Relaxed surfaces of In5Te (Cm)

Miller indices refer to the conventional cell with roughly a = 12.2 Å, b = 4.2 Å, c = 7.8 Å, beta = 119.3°. A slab's termination, or an adsorbate's site, needn't be the most stable one. Unless it was free, the lattice is the bulk crystal's, which may come from another functional.

A (20-1) slab with OH added as an adsorbate (HIn20OTe4), relaxed in RPBE with the first 14 atoms held:
26
Lattice="2.1457 7.3846 0 -8.5827 0 0 0 0 23.8309" pbc="T T F"
Te -4.279 3.509 5.605
Te 0.013 3.509 5.605
In -6.423 1.322 5.944
In -2.132 1.322 5.944
In -6.425 5.678 6.233
In -2.134 5.678 6.233
In -4.291 3.156 8.965
In 0 3.156 8.965
In -6.437 0.604 9.066
In -2.146 0.604 9.066
In -6.437 5.593 9.456
In -2.146 5.593 9.456
Te -6.437 2.3 11.874
Te -2.146 2.3 11.874
In -4.304 4.884 11.854
In 0.034 4.864 11.953
In -2.127 7.368 12.148
In -0.024 0.01 12.168
In -3.933 2.53 14.655
In -5.791 5.254 14.726
In -6.59 0.85 14.785
In -0.189 3.173 14.829
In -2.639 5.546 14.8
In 0.156 6.817 14.954
O -1.963 1.733 15.795
H -2.042 1.782 16.767

A (20-1) slab with OH added as an adsorbate (HIn20OTe4), relaxed in RPBE with the first 14 atoms held:
26
Lattice="2.1457 7.3846 0 -8.5827 0 0 0 0 23.8309" pbc="T T F"
In -4.337 2.967 6.414
In -0.046 2.967 6.414
In -6.469 0.536 6.49
In -2.177 0.536 6.49
In -6.458 5.502 6.546
In -2.166 5.502 6.546
In -4.291 4.742 9.126
In 0 4.742 9.126
In -4.291 0.031 9.213
In 0 0.031 9.213
Te -6.437 2.3 9.456
Te -2.146 2.3 9.456
In -6.437 5.593 11.874
In -2.146 5.593 11.874
In -6.413 0.501 12.105
In -2.119 0.573 12.189
In -4.181 3.246 12.541
In -0.098 3.256 12.602
In -6.438 2.092 14.769
In -2.216 6.097 15.101
In -6.294 6.087 15.176
In -2.096 1.518 15.368
O -6.393 0.159 15.918
Te -4.229 3.729 15.867
Te -0.05 3.709 15.888
H -6.377 0.315 16.881
